Relaxed surfaces of WTiMgO6 (P3)

Miller indices refer to the conventional cell with roughly a = 5.0 Å, c = 4.4 Å. A slab's termination, or an adsorbate's site, needn't be the most stable one. Unless it was free, the lattice is the bulk crystal's, which may come from another functional.

A (11-20) slab (5 Mg, 30 O, 5 Ti and 5 W atoms), relaxed in r2SCAN with the first 15 atoms held:
45
Lattice="4.4058 0 0 0 8.6213 0 0 0 26.505" pbc="T T F"
O 3.251 2.891 11.515
O 3.251 5.659 11.638
O 3.251 0.071 11.669
O 1.063 4.365 12.347
O 1.063 1.332 12.435
O 1.063 7.235 12.529
W 0.109 0 13.267
Mg 2.173 2.874 13.267
Ti 2.39 5.748 13.267
O 3.251 7.202 14.004
O 3.251 1.348 14.127
O 3.251 4.382 14.157
O 1.063 0.054 14.836
O 1.063 5.643 14.924
O 1.063 2.924 15.018
O 1.618 4.327 7.294
O 0.549 1.177 7.385
O 0.976 7.141 7.582
Mg 1.781 2.579 8.097
Ti 2.052 5.598 8.35
W 0.11 8.439 8.464
O 3.141 7.246 8.902
O 3.065 1.304 9.087
O 3.365 4.468 9.259
O 1.05 2.873 10.015
O 1.103 5.647 9.958
O 1.034 8.608 9.981
Ti 2.367 1.437 10.758
W 0.032 4.238 10.776
Mg 2.228 7.146 10.792
Ti 2.246 1.597 15.718
Mg 2.141 7.175 15.743
W 0.095 4.368 15.811
O 3.365 0.015 16.515
O 3.286 2.892 16.52
O 3.274 5.667 16.607
O 1.03 4.389 17.331
O 1.319 1.294 17.423
O 1.266 7.257 17.617
W 4.358 8.612 17.992
Ti 2.497 5.823 18.3
Mg 2.464 2.738 18.398
O 3.555 7.237 18.974
O 3.727 1.271 19.062
O 2.754 4.447 19.281

A (11-20) slab (5 Mg, 30 O, 5 Ti and 5 W atoms), relaxed in r2SCAN with the first 15 atoms held:
45
Lattice="4.4058 0 0 0 8.6213 0 0 0 27.8928" pbc="T T F"
O 3.251 2.891 12.224
O 3.251 5.659 12.347
O 3.251 0.071 12.378
O 1.063 1.332 13.144
O 1.063 4.365 13.057
O 1.063 7.235 13.238
W 0.109 0 13.976
Mg 2.173 2.874 13.976
Ti 2.39 5.748 13.976
O 3.251 7.202 14.713
O 3.251 1.348 14.836
O 3.251 4.382 14.867
O 1.063 0.054 15.545
O 1.063 5.643 15.633
O 1.063 2.924 15.727
O 1.622 4.329 8.004
O 0.555 1.181 8.101
O 0.968 7.144 8.293
Mg 1.796 2.581 8.808
Ti 2.042 5.608 9.055
W 0.105 8.447 9.179
O 3.139 7.245 9.615
O 3.066 1.3 9.8
O 3.362 4.466 9.97
O 1.05 2.874 10.721
O 1.101 5.647 10.666
O 1.033 8.61 10.693
Ti 2.366 1.43 11.48
W 0.031 4.232 11.476
Mg 2.223 7.145 11.503
W 0.057 4.322 16.43
Ti 2.299 1.582 16.506
Mg 2.152 7.198 16.458
O 3.308 2.921 17.172
O 3.348 0.021 17.343
O 3.21 5.633 17.299
O 1.255 1.26 18.013
O 0.887 4.414 18.086
O 1.251 7.195 18.355
W 4.37 8.448 18.822
Ti 2.39 5.6 18.941
Mg 1.144 2.781 19.307
O 3.428 7.138 19.691
O 2.523 4.184 19.926
O 4.355 1.133 20.042

A (10-12) slab (6 Mg, 36 O, 6 Ti and 6 W atoms), relaxed in r2SCAN with the first 21 atoms held:
54
Lattice="4.9775 0 0 0 9.6818 0 0 0 26.1997" pbc="T T F"
O 3.38 3.421 10.978
O 4.058 8.283 10.983
Mg 0 0.435 11.293
O 0.86 2.284 11.559
O 1.657 7.146 11.565
W 0 4.06 12.071
O 3.226 0.91 12.261
O 4.24 5.728 12.289
Ti 0 7.656 12.794
O 1.57 4.445 12.945
O 0.891 9.264 12.94
Mg 2.489 6.278 13.255
O 4.146 3.307 13.526
O 3.349 8.127 13.521
W 2.489 0.221 14.033
O 0.737 6.753 14.223
O 1.751 1.889 14.251
Ti 2.489 3.818 14.756
O 4.058 0.607 14.906
O 3.38 5.426 14.901
Mg 0 2.439 15.216
O 0.2 1.263 7.059
O 1.037 4.385 7.834
O 3.775 3.756 8.103
W 0.106 2.51 8.281
O 3.304 8.532 8.474
Mg 0.166 9.181 8.494
Ti 0.029 5.6 8.793
O 0.877 7.227 8.796
O 1.74 2.362 9.118
Mg 2.404 4.283 9.366
O 3.251 6.069 9.447
O 4.264 1.369 9.538
W 2.57 7.838 9.982
O 1.543 9.495 10.121
O 0.637 4.726 10.307
Ti 2.494 1.819 10.83
O 0.868 4.27 15.485
O 1.588 9.25 15.476
W 0.008 6.091 15.906
O 3.241 2.944 16.223
O 4.266 7.716 16.213
Ti 0.046 9.43 16.699
O 1.575 6.373 16.841
O 0.819 1.744 16.99
O 4.228 5.356 17.448
O 3.445 0.592 17.508
W 2.327 2.122 17.88
Ti 2.614 5.701 18.216
O 0.715 8.88 18.159
O 2.228 3.832 18.574
Mg 2.511 8.967 18.863
O 2.808 7.049 19.264
O 2.096 1.269 19.414

A (10-11) slab (4 Mg, 24 O, 4 Ti and 4 W atoms), relaxed in r2SCAN with the first 15 atoms held:
36
Lattice="4.9775 0 0 2.4887 6.1638 0 0 0 26.6284" pbc="T T F"
O 3.38 5.423 11.08
Ti 2.489 3.852 11.454
O 1.751 1.864 11.589
W 2.489 0.213 11.914
O 5.838 4.53 11.993
Mg 4.977 2.692 12.329
O 4.058 0.856 12.619
O 3.226 3.451 13.096
O 4.146 6.126 13.532
O 5.868 2.409 14.161
Ti 4.977 0.838 14.535
O 6.728 5.013 14.67
W 2.489 3.362 14.995
O 3.349 1.515 15.074
Mg 4.977 5.842 15.411
O 6.49 5.937 7.503
O 3.541 2.321 8.037
Ti 2.769 0.577 8.334
O 4.388 4.756 8.457
O 0.922 1.429 8.646
W 4.943 3.048 8.968
Mg 2.618 5.538 9.089
O 1.651 3.797 9.62
O 3.27 0.277 10.114
O 4.161 2.885 10.572
O 4.013 4.023 15.75
O 0.844 0.481 16.246
O 1.599 3.097 16.625
O 5.856 5.606 17.364
Ti 5.001 3.955 17.781
W 0.116 0.288 17.891
O 4.116 1.883 17.995
O 3.224 4.659 18.29
Mg 2.381 2.673 18.515
O 1.381 0.941 18.931
O 5.793 3.628 19.225

A (01-12) slab (12 Mg, 72 O, 12 Ti and 12 W atoms), relaxed in r2SCAN with the first 40 atoms held:
108
Lattice="9.955 0 0 4.9775 9.6818 0 0 0 26.5301" pbc="T T F"
O 4.058 1.302 11.314
O 9.036 1.302 11.314
O 3.38 6.134 11.293
O 8.357 6.134 11.293
Ti 4.977 9.148 11.866
Ti 9.955 9.148 11.866
O 1.751 2.585 11.969
O 6.728 2.585 11.969
O 5.715 7.461 11.971
O 10.692 7.461 11.971
W 4.977 5.622 12.451
W 9.955 5.622 12.451
O 4.146 4.002 12.694
O 9.123 4.002 12.694
O 8.327 8.835 12.674
O 13.304 8.835 12.674
Mg 4.977 2.124 12.981
Mg 9.955 2.124 12.981
O 0.891 0.291 13.255
O 5.868 0.291 13.255
O 6.547 5.14 13.275
O 11.525 5.14 13.275
Ti 2.489 3.305 13.828
Ti 7.466 3.305 13.828
O 3.226 1.618 13.933
O 8.204 1.618 13.933
O 4.24 6.423 13.931
O 9.217 6.423 13.931
W 7.466 9.461 14.413
W 12.444 9.461 14.413
O 5.838 2.992 14.635
O 10.815 2.992 14.635
O 6.635 7.841 14.655
O 11.612 7.841 14.655
Mg 7.466 5.963 14.942
Mg 12.444 5.963 14.942
O 3.38 4.129 15.216
O 8.357 4.129 15.216
O 9.036 8.979 15.237
O 14.013 8.979 15.237
O 9.701 2.726 7.091
O 13.518 7.834 7.311
O 10.309 8.737 7.701
O 5.643 9.286 7.836
Ti 9.856 1.33 8.05
O 6.521 4.624 8.231
O 11.196 5.569 8.16
Mg 9.827 4.124 8.532
W 4.754 7.803 8.548
O 8.832 6.052 8.558
W 10.265 7.193 8.646
O 8.21 1.106 8.825
O 4.095 5.882 8.816
O 3.384 1.111 8.85
Ti 5.02 0.487 9.136
Mg 4.949 3.969 9.147
O 6.48 7.168 9.248
O 5.855 2.146 9.292
O 10.866 2.285 9.351
Ti 7.207 5.435 9.553
O 11.774 7.358 9.575
O 3.115 3.591 9.837
Ti 12.52 5.4 9.758
O 8.251 3.563 9.892
O 9.321 8.41 9.975
O 14.085 8.542 10.088
W 2.393 1.807 10.424
W 7.569 1.966 10.388
O 6.402 0.15 10.639
O 1.625 0.138 10.742
O 5.76 4.996 10.806
O 10.786 5.137 10.796
Mg 7.465 7.898 10.917
Mg 12.456 7.971 11.193
Ti 9.997 7.131 15.462
Ti 5.022 7.21 15.75
O 1.715 0.636 15.909
O 6.781 0.486 15.954
O 5.72 5.476 15.956
O 10.834 5.534 16.047
W 9.857 3.588 16.374
W 4.95 3.663 16.387
O 8.387 6.758 16.543
O 13.14 6.982 16.733
O 4.196 1.989 16.786
O 9.11 1.971 16.778
Mg 9.999 0.12 16.931
Mg 4.953 0.165 16.908
O 5.855 7.967 17.129
O 10.658 7.963 17.062
O 6.501 3.139 17.313
O 11.515 3.299 17.256
Ti 2.33 1.404 17.538
O 4.099 4.451 17.743
Mg 12.234 5.173 17.719
O 9.145 4.444 17.751
O 8.172 9.357 17.936
Ti 7.504 1.508 18.039
W 12.215 8.144 18.007
W 7.82 7.462 18.144
O 13.565 9.373 18.18
O 6.266 0.145 18.522
O 1.038 1.012 18.509
Mg 7.419 4.312 18.712
O 6.787 6.169 18.853
O 12.15 6.832 19.159
O 9.148 7.249 19.193
O 7.786 2.473 19.392
